Relaxed structures: P21/m TiS3(10-1) on P21/m HfSe3(001)

2 cells of TiS3(10-1) on 3 of HfSe3(001), with [010] along [1-10]; the film is strained by −2.9% and −4.8% in the plane and +3.1% along its normal. The learned potential PET-MAD placed the film on the substrate, for up to three pairs of terminations. DFT then relaxed up to 6 Å on each side of the interface, with the rest of the substrate held and the rest of the film rigid, and the same atoms of each slab alone.

The interface (18 Hf, 60 S, 54 Se and 20 Ti atoms), relaxed in r2SCAN+rVV10:
152
Lattice="3.723 5.3766 0 -7.4461 5.3766 0 0 0 64" pbc="T T F"
Se -2.799 2.143 7.225
Se 0.925 2.143 7.225
Se -6.514 5.163 7.204
Se -2.791 5.163 7.204
Se 0.932 5.163 7.204
Se -2.799 7.519 7.225
Hf -0.933 0.96 8.825
Hf -4.657 6.336 8.825
Hf -0.933 6.336 8.825
Se -4.654 3.65 9.815
Se -0.93 3.65 9.815
Se -4.654 9.026 9.815
Se -6.516 6.333 10.795
Se -2.793 6.333 10.795
Se 0.93 6.333 10.795
Hf -2.792 3.645 11.782
Hf 0.931 3.645 11.782
Hf -2.792 9.022 11.782
Se -0.931 2.452 13.38
Se -4.654 4.816 13.412
Se -0.931 4.816 13.412
Se 2.792 4.816 13.412
Se -4.654 7.828 13.38
Se -0.931 7.828 13.38
Se -6.515 6.39 16.622
Se -2.792 6.39 16.622
Se 0.931 6.39 16.622
Se -2.792 3.378 16.654
Se 0.931 3.378 16.654
Se -2.792 8.754 16.654
Hf -0.931 2.184 18.252
Hf -4.654 7.561 18.252
Hf -0.931 7.561 18.252
Se -4.654 4.875 19.231
Se -0.931 4.875 19.231
Se 2.792 4.875 19.231
Se -2.792 2.185 20.218
Se 0.931 2.185 20.218
Se -2.792 7.561 20.218
Hf -6.515 4.876 21.197
Hf -2.792 4.876 21.197
Hf 0.931 4.876 21.197
Se -4.654 3.683 22.795
Se -0.931 3.683 22.795
Se -4.654 6.047 22.827
Se -0.931 6.047 22.827
Se 2.792 6.047 22.827
Se -4.654 9.059 22.795
Se -2.792 2.244 26.038
Se 0.931 2.244 26.038
Se -2.792 7.621 26.038
Se -2.792 4.609 26.07
Se 0.931 4.609 26.07
Se -2.792 9.985 26.07
Hf -4.654 3.415 27.667
Hf -0.931 3.415 27.667
Hf -4.654 8.792 27.667
Se -0.927 0.73 28.646
Se -4.652 6.109 28.646
Se -0.932 6.111 28.64
Se -2.793 3.419 29.635
Se 0.931 3.417 29.634
Se -2.79 8.794 29.636
Hf -6.51 6.105 30.612
Hf -2.789 6.114 30.611
Hf 0.926 6.117 30.606
Se -0.912 1.891 32.239
Se -4.657 4.921 32.224
Se -0.934 4.918 32.17
Se 2.776 4.91 32.201
Se -4.642 7.28 32.25
Se -0.925 7.274 32.251
S 0.777 6.29 35.324
S -1.094 3.611 35.365
S -5.883 7.135 35.499
S -4.027 9.819 35.494
S -4.208 3.798 35.762
S -2.346 6.486 35.751
Ti -0.79 1.399 36.185
Ti 1.071 4.092 36.19
Ti -2.466 4.589 37.311
Ti -0.604 7.275 37.302
S 1.175 2.022 37.502
S 3.044 4.711 37.502
S -4.851 4.263 37.644
S -2.991 6.956 37.631
S -2.072 2.313 38.109
S -0.207 5.005 38.112
S -2.629 4.704 40.009
S -0.768 7.392 40.009
S 0.155 2.76 40.389
S -5.755 4.897 40.442
S 2.017 5.448 40.389
S -3.894 7.586 40.442
Ti -2.226 2.427 40.748
Ti -0.364 5.115 40.748
Ti -4.006 5.678 41.969
Ti -2.145 8.366 41.969
S -0.477 3.213 42.274
S -6.39 5.346 42.328
S 1.384 5.901 42.274
S -4.529 8.035 42.328
S -3.618 3.422 42.725
S -1.756 6.11 42.725
S -4.184 5.814 44.699
S -2.323 8.502 44.699
S 0.122 0.654 45.148
S 1.983 3.342 45.148
S -1.413 3.893 45.094
S 0.448 6.581 45.094
Ti -3.795 3.56 45.454
Ti -1.933 6.248 45.454
Ti -5.575 6.811 46.675
Ti -3.714 9.499 46.675
S -0.513 1.103 47.034
S 1.349 3.791 47.034
S -2.046 4.346 46.98
S -0.185 7.034 46.98
S -5.186 4.554 47.43
S -3.325 7.243 47.43
S -5.753 6.947 49.405
S -3.892 9.635 49.405
S -2.982 5.026 49.8
S -1.121 7.714 49.8
S -1.447 1.787 49.854
S 0.414 4.475 49.854
Ti -5.364 4.693 50.16
Ti -3.502 7.381 50.16
Ti 0.302 2.567 51.38
Ti 2.163 5.255 51.38
S -2.082 2.236 51.74
S -0.22 4.924 51.74
S -3.615 5.478 51.685
S -1.754 8.167 51.685
S -6.755 5.687 52.136
S -4.894 8.376 52.136
S 0.151 2.674 54.04
S 2.013 5.362 54.04
S -4.52 6.111 54.484
S -2.659 8.799 54.484
S -3.085 2.966 54.637
S -1.223 5.654 54.637
Ti -6.906 5.786 54.839
Ti -5.045 8.475 54.839
Ti -1.124 3.585 55.951
Ti 0.738 6.273 55.951
S -5.158 6.565 56.369
S -3.296 9.253 56.369
S -3.463 3.224 56.647
S -1.602 5.913 56.647
S -0.832 1.386 56.818
S 1.029 4.074 56.818

The strained slab of P21/m TiS3(10-1) alone (60 S and 20 Ti atoms), relaxed in r2SCAN+rVV10:
80
Lattice="3.723 5.3766 0 -7.4461 5.3766 0 0 0 34.56" pbc="T T F"
S -1.077 3.615 6.516
S 0.785 6.303 6.515
S -5.883 7.138 6.708
S -4.019 9.826 6.712
S -4.188 3.801 6.978
S -2.326 6.489 6.978
Ti -0.793 1.414 7.385
Ti 1.069 4.103 7.385
Ti -2.45 4.592 8.518
Ti -0.589 7.28 8.518
S 1.183 2.038 8.703
S 3.043 4.728 8.706
S -4.838 4.27 8.854
S -2.976 6.959 8.854
S -2.054 2.318 9.315
S -0.192 5.006 9.315
S -2.603 4.697 11.22
S -0.741 7.385 11.219
S 0.183 2.752 11.595
S -5.727 4.89 11.649
S 2.045 5.441 11.595
S -3.866 7.578 11.649
Ti -2.198 2.42 11.954
Ti -0.336 5.108 11.954
Ti -3.978 5.67 13.175
Ti -2.117 8.359 13.175
S -0.449 3.205 13.48
S -6.362 5.339 13.535
S 1.412 5.893 13.48
S -4.501 8.027 13.535
S -3.59 3.414 13.931
S -1.728 6.102 13.931
S -4.157 5.806 15.906
S -2.295 8.495 15.906
S -1.386 3.885 16.301
S 0.476 6.573 16.301
S 0.15 0.646 16.355
S 2.011 3.335 16.355
Ti -3.767 3.552 16.66
Ti -1.905 6.241 16.66
Ti -5.547 6.803 17.881
Ti -3.686 9.492 17.881
S -0.485 1.095 18.24
S 1.377 3.784 18.24
S -2.018 4.338 18.186
S -0.157 7.026 18.186
S -5.159 4.547 18.637
S -3.297 7.235 18.637
S -5.726 6.939 20.612
S -3.864 9.627 20.612
S -2.954 5.018 21.007
S -1.093 7.706 21.007
S -1.419 1.779 21.061
S 0.442 4.468 21.061
Ti -5.336 4.685 21.366
Ti -3.474 7.373 21.366
Ti 0.33 2.56 22.587
Ti 2.191 5.248 22.587
S -2.054 2.228 22.946
S -0.192 4.917 22.946
S -3.587 5.471 22.892
S -1.726 8.159 22.892
S -6.728 5.68 23.343
S -4.866 8.368 23.343
S 0.179 2.666 25.246
S 2.041 5.355 25.246
S -4.492 6.103 25.691
S -2.631 8.791 25.691
S -3.057 2.958 25.843
S -1.195 5.646 25.843
Ti -6.878 5.779 26.046
Ti -5.017 8.467 26.046
Ti -1.096 3.578 27.157
Ti 0.766 6.266 27.157
S -5.13 6.558 27.576
S -3.268 9.246 27.576
S -3.436 3.217 27.853
S -1.574 5.905 27.853
S -0.804 1.378 28.025
S 1.057 4.067 28.025
